Relaxed structures: Pm-3m YMg(100) on I41/amd BaCu2O2(001)

9 cells of YMg(100) on 4 of BaCu2O2(001), with [001] along [100]; the film is strained by −0.2% and −0.2% in the plane and +0.3% along its normal. The learned potential PET-MAD placed the film on the substrate, for up to three pairs of terminations. DFT then relaxed up to 6 Å on each side of the interface, with the rest of the substrate held and the rest of the film rigid, and the same atoms of each slab alone.

The interface (32 Ba, 64 Cu, 36 Mg, 64 O and 36 Y atoms), relaxed in r2SCAN+rVV10:
232
Lattice="11.3854 0 0 0 11.3854 0 0 0 48" pbc="T T F"
Ba 2.846 5.625 7.129
Ba 8.539 5.625 7.129
Ba 2.846 11.318 7.129
Ba 8.539 11.318 7.129
O 5.657 0.018 7.166
O 11.35 0.018 7.166
Cu 5.679 1.821 7.195
Cu 11.372 1.821 7.195
O 5.657 5.711 7.166
O 11.35 5.711 7.166
Cu 5.679 7.514 7.195
Cu 11.372 7.514 7.195
O 2.84 2.892 7.545
O 8.533 2.892 7.545
O 2.84 8.584 7.545
O 8.533 8.584 7.545
Cu 1.48 2.893 8.738
Cu 4.196 2.895 8.745
Cu 7.173 2.893 8.738
Cu 9.888 2.895 8.745
Cu 1.48 8.586 8.738
Cu 4.196 8.588 8.745
Cu 7.173 8.586 8.738
Cu 9.888 8.588 8.745
O 2.843 0.006 9.848
Ba 5.687 0.007 9.769
O 8.535 0.006 9.848
Ba 11.38 0.007 9.769
O 5.687 2.953 9.806
O 11.38 2.953 9.806
O 2.843 5.698 9.848
Ba 5.687 5.7 9.769
O 8.535 5.698 9.848
Ba 11.38 5.7 9.769
O 5.687 8.646 9.806
O 11.38 8.646 9.806
Cu 2.845 1.444 11.005
Cu 8.538 1.444 11.005
Cu 2.845 4.246 10.993
Cu 8.537 4.246 10.993
Cu 2.845 7.136 11.005
Cu 8.538 7.136 11.005
Cu 2.845 9.939 10.993
Cu 8.537 9.939 10.993
O 2.846 2.846 12.206
O 8.539 2.846 12.206
O 2.846 8.539 12.206
O 8.539 8.539 12.206
Ba 0 2.846 12.309
Ba 5.693 2.846 12.309
Ba 0 8.539 12.309
Ba 5.693 8.539 12.309
O 0 0 12.413
O 5.693 0 12.413
O 0 5.693 12.413
O 5.693 5.693 12.413
Cu 1.423 0 13.563
Cu 4.269 0 13.563
Cu 7.116 0 13.563
Cu 9.962 0 13.563
Cu 1.423 5.693 13.563
Cu 4.269 5.693 13.563
Cu 7.116 5.693 13.563
Cu 9.962 5.693 13.563
O 2.846 0 14.712
O 8.539 0 14.712
O 2.846 5.693 14.712
O 8.539 5.693 14.712
Ba 2.846 2.846 14.816
Ba 8.539 2.846 14.816
Ba 2.846 8.539 14.816
Ba 8.539 8.539 14.816
O 0 2.846 14.92
O 5.693 2.846 14.92
O 0 8.539 14.92
O 5.693 8.539 14.92
Cu 0 1.423 16.069
Cu 5.693 1.423 16.069
Cu 0 4.269 16.069
Cu 5.693 4.269 16.069
Cu 0 7.116 16.069
Cu 5.693 7.116 16.069
Cu 0 9.962 16.069
Cu 5.693 9.962 16.069
O 0 0 17.219
O 5.693 0 17.219
O 0 5.693 17.219
O 5.693 5.693 17.219
Ba 2.846 0 17.323
Ba 8.539 0 17.323
Ba 2.846 5.693 17.323
Ba 8.539 5.693 17.323
O 2.846 2.846 17.426
O 8.539 2.846 17.426
O 2.846 8.539 17.426
O 8.539 8.539 17.426
Cu 1.423 2.846 18.576
Cu 4.269 2.846 18.576
Cu 7.116 2.846 18.576
Cu 9.962 2.846 18.576
Cu 1.423 8.539 18.576
Cu 4.269 8.539 18.576
Cu 7.116 8.539 18.576
Cu 9.962 8.539 18.576
O 0 2.846 19.726
O 5.693 2.846 19.726
O 0 8.539 19.726
O 5.693 8.539 19.726
Ba 0 0 19.829
Ba 5.693 0 19.829
Ba 0 5.693 19.829
Ba 5.693 5.693 19.829
O 2.846 0 19.933
O 8.539 0 19.933
O 2.846 5.693 19.933
O 8.539 5.693 19.933
Cu 8.6 1.442 21.023
Cu 2.891 4.224 21.007
Cu 2.756 7.141 21.021
Cu 8.486 7.155 21.049
Cu 8.424 9.963 21.004
Cu 2.927 1.388 21.107
Cu 8.604 4.252 21.087
Cu 2.794 9.971 21.098
O 2.949 2.844 22.19
O 8.674 2.797 22.229
O 2.654 8.516 22.207
O 8.338 8.615 22.171
Ba 11.161 8.729 22.18
Ba 0.047 2.639 22.361
Ba 5.96 2.843 22.372
O 0.204 5.357 22.439
Ba 5.54 8.461 22.377
O 0.121 11.262 22.355
O 5.69 11.369 22.53
O 5.632 5.749 22.655
Cu 9.781 5.695 22.821
Cu 7.475 5.791 22.884
Cu 3.915 11.163 23.152
Cu 1.336 11.265 23.697
Cu 0.824 5.48 24.117
Cu 6.059 11.252 24.335
Ba 3.421 2.52 24.615
Cu 5.274 5.864 24.584
Ba 8.709 8.119 24.692
Ba 2.067 8.248 24.728
O 2.857 10.958 24.741
Ba 8.612 3.721 24.858
O 6.14 2.695 25.147
Cu 10.668 0.386 25.157
O 1.47 5.874 25.793
O 11.004 8.186 25.973
O 8.79 5.987 26.2
Cu 4.904 7.841 26.156
O 6.022 11.118 26.186
Cu 1.333 0.633 26.339
O 10.66 3.919 26.357
Cu 5.287 4.186 26.395
O 6.897 8.129 26.364
Cu 1.295 3.789 26.485
Y 3.898 10.57 26.634
Y 10.818 6.082 26.902
Y 6.505 1.745 27.009
Y 3.212 5.811 27.148
Y 7.056 6.213 27.334
Y 10.885 9.817 27.276
Y 10.741 2.138 27.476
Y 7.091 9.783 27.599
Y 3.096 2.322 28.03
Mg 4.782 8.068 29.231
Mg 1.413 0.072 29.322
Mg 5.291 4.135 29.278
Mg 1.18 4.303 29.403
Mg 1.374 7.946 29.425
Mg 8.861 0.357 29.469
Mg 8.864 4.123 29.467
Mg 9.07 7.901 29.487
Mg 5.033 0.291 29.596
Y 6.983 2.222 31.306
Y 10.892 2.195 31.278
Y 3.243 5.981 31.284
Y 6.969 6.128 31.27
Y 6.967 9.783 31.327
Y 3.202 2.28 31.404
Y 10.799 6.032 31.363
Y 3.18 9.834 31.435
Y 10.792 9.842 31.357
Mg 1.309 0.341 33.209
Mg 5.104 0.341 33.209
Mg 8.9 0.341 33.209
Mg 1.309 4.136 33.209
Mg 5.104 4.136 33.209
Mg 8.9 4.136 33.209
Mg 1.309 7.931 33.209
Mg 5.104 7.931 33.209
Mg 8.9 7.931 33.209
Y 3.207 2.239 35.116
Y 7.002 2.239 35.116
Y 10.797 2.239 35.116
Y 3.207 6.034 35.116
Y 7.002 6.034 35.116
Y 10.797 6.034 35.116
Y 3.207 9.829 35.116
Y 7.002 9.829 35.116
Y 10.797 9.829 35.116
Mg 1.311 0.34 36.994
Mg 5.106 0.34 36.994
Mg 8.901 0.34 36.994
Mg 1.311 4.136 36.994
Mg 5.106 4.136 36.994
Mg 8.901 4.136 36.994
Mg 1.311 7.931 36.994
Mg 5.106 7.931 36.994
Mg 8.901 7.931 36.994
Y 3.205 2.238 38.91
Y 7 2.238 38.91
Y 10.795 2.238 38.91
Y 3.205 6.033 38.91
Y 7 6.033 38.91
Y 10.795 6.033 38.91
Y 3.205 9.828 38.91
Y 7 9.828 38.91
Y 10.795 9.828 38.91
Mg 1.309 0.34 40.858
Mg 5.104 0.34 40.858
Mg 8.899 0.34 40.858
Mg 1.309 4.136 40.858
Mg 5.104 4.136 40.858
Mg 8.899 4.136 40.858
Mg 1.309 7.931 40.858
Mg 5.104 7.931 40.858
Mg 8.899 7.931 40.858

The strained slab of Pm-3m YMg(100) alone (36 Mg and 36 Y atoms), relaxed in r2SCAN+rVV10:
72
Lattice="11.3854 0 0 0 11.3854 0 0 0 26.88" pbc="T T F"
Y 3.21 2.232 6.835
Y 7.005 2.232 6.835
Y 10.8 2.232 6.835
Y 3.21 6.027 6.835
Y 7.005 6.027 6.835
Y 10.8 6.027 6.835
Y 3.21 9.822 6.835
Y 7.005 9.822 6.835
Y 10.8 9.822 6.835
Mg 1.312 0.334 8.646
Mg 5.107 0.334 8.646
Mg 8.902 0.334 8.646
Mg 1.312 4.129 8.646
Mg 5.107 4.129 8.646
Mg 8.902 4.129 8.646
Mg 1.312 7.924 8.646
Mg 5.107 7.924 8.646
Mg 8.902 7.924 8.646
Y 3.21 2.231 10.52
Y 7.005 2.231 10.52
Y 10.801 2.231 10.52
Y 3.21 6.026 10.52
Y 7.005 6.026 10.52
Y 10.801 6.026 10.52
Y 3.21 9.821 10.52
Y 7.005 9.821 10.52
Y 10.801 9.821 10.52
Mg 1.313 0.333 12.43
Mg 5.108 0.333 12.43
Mg 8.903 0.333 12.43
Mg 1.313 4.128 12.43
Mg 5.108 4.128 12.43
Mg 8.903 4.128 12.43
Mg 1.313 7.923 12.43
Mg 5.108 7.923 12.43
Mg 8.903 7.923 12.43
Y 3.211 2.23 14.338
Y 7.006 2.23 14.338
Y 10.801 2.23 14.338
Y 3.211 6.025 14.338
Y 7.006 6.025 14.338
Y 10.801 6.025 14.338
Y 3.211 9.82 14.338
Y 7.006 9.82 14.338
Y 10.801 9.82 14.338
Mg 1.315 0.332 16.216
Mg 5.11 0.332 16.216
Mg 8.905 0.332 16.216
Mg 1.315 4.127 16.216
Mg 5.11 4.127 16.216
Mg 8.905 4.127 16.216
Mg 1.315 7.922 16.216
Mg 5.11 7.922 16.216
Mg 8.905 7.922 16.216
Y 3.209 2.23 18.131
Y 7.004 2.23 18.131
Y 10.799 2.23 18.131
Y 3.209 6.025 18.131
Y 7.004 6.025 18.131
Y 10.799 6.025 18.131
Y 3.209 9.82 18.131
Y 7.004 9.82 18.131
Y 10.799 9.82 18.131
Mg 1.313 0.332 20.08
Mg 5.108 0.332 20.08
Mg 8.903 0.332 20.08
Mg 1.313 4.127 20.08
Mg 5.108 4.127 20.08
Mg 8.903 4.127 20.08
Mg 1.313 7.922 20.08
Mg 5.108 7.922 20.08
Mg 8.903 7.922 20.08

The interface (32 Ba, 64 Cu, 36 Mg, 64 O and 36 Y atoms), relaxed in r2SCAN+rVV10:
232
Lattice="11.3854 0 0 0 11.3854 0 0 0 48" pbc="T T F"
Ba 2.846 5.625 7.417
Ba 8.539 5.625 7.417
Ba 2.846 11.318 7.417
Ba 8.539 11.318 7.417
O 5.657 0.018 7.454
O 11.35 0.018 7.454
Cu 5.679 1.821 7.483
Cu 11.372 1.821 7.483
O 5.657 5.711 7.454
O 11.35 5.711 7.454
Cu 5.679 7.514 7.483
Cu 11.372 7.514 7.483
O 2.84 2.892 7.834
O 8.533 2.892 7.834
O 2.84 8.584 7.834
O 8.533 8.584 7.834
Cu 1.48 2.893 9.026
Cu 4.196 2.895 9.033
Cu 7.173 2.893 9.026
Cu 9.888 2.895 9.033
Cu 1.48 8.586 9.026
Cu 4.196 8.588 9.033
Cu 7.173 8.586 9.026
Cu 9.888 8.588 9.033
O 2.843 0.006 10.136
Ba 5.687 0.007 10.057
O 8.535 0.006 10.136
Ba 11.38 0.007 10.057
O 5.687 2.953 10.094
O 11.38 2.953 10.094
O 2.843 5.698 10.136
Ba 5.687 5.7 10.057
O 8.535 5.698 10.136
Ba 11.38 5.7 10.057
O 5.687 8.646 10.094
O 11.38 8.646 10.094
Cu 2.845 1.444 11.293
Cu 8.538 1.444 11.293
Cu 2.845 4.246 11.281
Cu 8.537 4.246 11.281
Cu 2.845 7.136 11.293
Cu 8.538 7.136 11.293
Cu 2.845 9.939 11.281
Cu 8.537 9.939 11.281
O 2.846 2.846 12.494
O 8.539 2.846 12.494
O 2.846 8.539 12.494
O 8.539 8.539 12.494
Ba 0 2.846 12.597
Ba 5.693 2.846 12.597
Ba 0 8.539 12.597
Ba 5.693 8.539 12.597
O 0 0 12.701
O 5.693 0 12.701
O 0 5.693 12.701
O 5.693 5.693 12.701
Cu 1.423 0 13.851
Cu 4.269 0 13.851
Cu 7.116 0 13.851
Cu 9.962 0 13.851
Cu 1.423 5.693 13.851
Cu 4.269 5.693 13.851
Cu 7.116 5.693 13.851
Cu 9.962 5.693 13.851
O 2.846 0 15
O 8.539 0 15
O 2.846 5.693 15
O 8.539 5.693 15
Ba 2.846 2.846 15.104
Ba 8.539 2.846 15.104
Ba 2.846 8.539 15.104
Ba 8.539 8.539 15.104
O 0 2.846 15.208
O 5.693 2.846 15.208
O 0 8.539 15.208
O 5.693 8.539 15.208
Cu 0 1.423 16.357
Cu 5.693 1.423 16.357
Cu 0 4.269 16.357
Cu 5.693 4.269 16.357
Cu 0 7.116 16.357
Cu 5.693 7.116 16.357
Cu 0 9.962 16.357
Cu 5.693 9.962 16.357
O 0 0 17.507
O 5.693 0 17.507
O 0 5.693 17.507
O 5.693 5.693 17.507
Ba 2.846 0 17.611
Ba 8.539 0 17.611
Ba 2.846 5.693 17.611
Ba 8.539 5.693 17.611
O 2.846 2.846 17.714
O 8.539 2.846 17.714
O 2.846 8.539 17.714
O 8.539 8.539 17.714
Cu 1.423 2.846 18.864
Cu 4.269 2.846 18.864
Cu 7.116 2.846 18.864
Cu 9.962 2.846 18.864
Cu 1.423 8.539 18.864
Cu 4.269 8.539 18.864
Cu 7.116 8.539 18.864
Cu 9.962 8.539 18.864
O 0 2.846 20.014
O 5.693 2.846 20.014
O 0 8.539 20.014
O 5.693 8.539 20.014
Ba 0 0 20.117
Ba 5.693 0 20.117
Ba 0 5.693 20.117
Ba 5.693 5.693 20.117
O 2.846 0 20.221
O 8.539 0 20.221
O 2.846 5.693 20.221
O 8.539 5.693 20.221
Cu 2.809 1.421 21.339
Cu 2.807 4.271 21.335
Cu 8.554 7.121 21.343
Cu 8.554 9.959 21.344
Cu 8.478 1.422 21.373
Cu 8.483 4.268 21.377
Cu 2.867 7.107 21.389
Cu 2.869 9.969 21.377
O 2.776 2.849 22.451
O 8.405 2.841 22.53
O 2.886 8.545 22.526
O 8.571 8.54 22.48
Ba 5.57 2.845 22.59
Ba 11.223 2.804 22.679
O 5.846 5.63 22.673
Ba 0.054 8.581 22.667
Ba 5.697 8.559 22.653
O 5.777 11.349 22.671
O 0.032 5.636 22.751
O 0.199 11.315 22.784
Cu 4.36 5.805 23.686
Cu 4.377 0.12 23.819
Cu 7.254 5.619 23.808
Cu 1.533 5.831 23.752
Cu 7.21 11.375 23.792
Cu 1.646 0.187 23.9
Cu 10.039 5.56 23.927
Cu 10.171 0.004 23.952
O 8.633 0.197 24.916
O 2.99 5.985 24.859
Ba 2.722 3.141 24.955
Ba 8.563 8.354 24.981
O 3.091 0.381 25.1
O 0.359 2.167 25.136
O 8.601 5.546 25.058
Ba 2.841 8.948 25.129
Ba 7.91 2.79 25.183
O 5.662 8.755 25.205
O 0.112 8.524 25.254
O 5.284 2.67 25.46
Cu 6.256 10.392 26.15
Cu 11.056 10.112 26.309
Cu 10.864 3.298 26.387
Mg 4.699 1.01 26.459
Mg 0.707 1 26.726
Mg 3.762 5.784 26.656
Mg 8.74 0.012 26.889
Mg 9.114 5.351 27.009
Mg 0.233 7.763 27.06
Mg 5.475 8.209 27.094
Cu 5.359 3.693 27.158
Mg 0.918 4.924 27.682
Mg 8.444 8.403 28.131
Y 3.109 2.957 29.13
Y 6.423 6.05 29.092
Y 2.851 10.529 29.138
Y 6.462 10.61 29.089
Y 10.376 2.854 29.171
Y 10.65 10.446 29.2
Y 6.746 2.683 29.333
Y 2.817 6.799 29.396
Y 10.435 6.595 29.683
Mg 1.017 1.013 31.148
Mg 4.847 8.567 31.12
Mg 8.424 8.598 31.135
Mg 8.601 0.846 31.184
Mg 4.716 0.933 31.221
Mg 1.028 4.621 31.154
Mg 8.512 4.663 31.247
Mg 4.725 4.681 31.327
Mg 1.008 8.63 31.253
Y 2.865 2.834 33.084
Y 6.661 2.834 33.084
Y 10.456 2.834 33.084
Y 2.865 6.629 33.084
Y 6.661 6.629 33.084
Y 10.456 6.629 33.084
Y 2.865 10.425 33.084
Y 6.661 10.425 33.084
Y 10.456 10.425 33.084
Mg 0.968 0.937 34.992
Mg 4.763 0.937 34.992
Mg 8.558 0.937 34.992
Mg 0.968 4.732 34.992
Mg 4.763 4.732 34.992
Mg 8.558 4.732 34.992
Mg 0.968 8.527 34.992
Mg 4.763 8.527 34.992
Mg 8.558 8.527 34.992
Y 2.861 2.837 36.889
Y 6.656 2.837 36.889
Y 10.451 2.837 36.889
Y 2.861 6.632 36.889
Y 6.656 6.632 36.889
Y 10.451 6.632 36.889
Y 2.861 10.427 36.889
Y 6.656 10.427 36.889
Y 10.451 10.427 36.889
Mg 0.967 0.94 38.79
Mg 4.762 0.94 38.79
Mg 8.557 0.94 38.79
Mg 0.967 4.735 38.79
Mg 4.762 4.735 38.79
Mg 8.557 4.735 38.79
Mg 0.967 8.53 38.79
Mg 4.762 8.53 38.79
Mg 8.557 8.53 38.79
Y 2.863 2.836 40.623
Y 6.658 2.836 40.623
Y 10.453 2.836 40.623
Y 2.863 6.631 40.623
Y 6.658 6.631 40.623
Y 10.453 6.631 40.623
Y 2.863 10.427 40.623
Y 6.658 10.427 40.623
Y 10.453 10.427 40.623

The strained slab of Pm-3m YMg(100) alone (36 Mg and 36 Y atoms), relaxed in r2SCAN+rVV10:
72
Lattice="11.3854 0 0 0 11.3854 0 0 0 26.88" pbc="T T F"
Mg 0.953 0.922 6.745
Mg 4.739 0.923 6.742
Mg 8.563 0.924 6.746
Mg 0.951 4.726 6.743
Mg 4.74 4.723 6.74
Mg 8.562 4.723 6.745
Mg 0.946 8.525 6.748
Mg 4.743 8.526 6.742
Mg 8.564 8.524 6.74
Y 2.855 2.827 8.762
Y 6.649 2.826 8.754
Y 10.443 2.826 8.768
Y 2.856 6.623 8.764
Y 6.647 6.621 8.753
Y 10.443 6.621 8.77
Y 2.855 10.415 8.768
Y 6.648 10.418 8.758
Y 10.444 10.418 8.774
Mg 0.959 0.931 10.67
Mg 4.754 0.93 10.666
Mg 8.542 0.93 10.669
Mg 0.958 4.723 10.669
Mg 4.755 4.724 10.665
Mg 8.541 4.724 10.667
Mg 0.958 8.518 10.671
Mg 4.755 8.519 10.666
Mg 8.541 8.518 10.667
Y 2.854 2.827 12.546
Y 6.649 2.827 12.546
Y 10.444 2.827 12.546
Y 2.854 6.622 12.546
Y 6.649 6.622 12.546
Y 10.444 6.622 12.546
Y 2.854 10.417 12.546
Y 6.649 10.417 12.546
Y 10.444 10.417 12.546
Mg 0.956 0.929 14.454
Mg 4.752 0.929 14.454
Mg 8.547 0.929 14.454
Mg 0.956 4.724 14.454
Mg 4.752 4.724 14.454
Mg 8.547 4.724 14.454
Mg 0.956 8.519 14.454
Mg 4.752 8.519 14.454
Mg 8.547 8.519 14.454
Y 2.85 2.829 16.351
Y 6.645 2.829 16.351
Y 10.44 2.829 16.351
Y 2.85 6.624 16.351
Y 6.645 6.624 16.351
Y 10.44 6.624 16.351
Y 2.85 10.42 16.351
Y 6.645 10.42 16.351
Y 10.44 10.42 16.351
Mg 0.956 0.932 18.252
Mg 4.751 0.932 18.252
Mg 8.546 0.932 18.252
Mg 0.956 4.727 18.252
Mg 4.751 4.727 18.252
Mg 8.546 4.727 18.252
Mg 0.956 8.522 18.252
Mg 4.751 8.522 18.252
Mg 8.546 8.522 18.252
Y 2.851 2.829 20.085
Y 6.646 2.829 20.085
Y 10.441 2.829 20.085
Y 2.851 6.624 20.085
Y 6.646 6.624 20.085
Y 10.441 6.624 20.085
Y 2.851 10.419 20.085
Y 6.646 10.419 20.085
Y 10.441 10.419 20.085
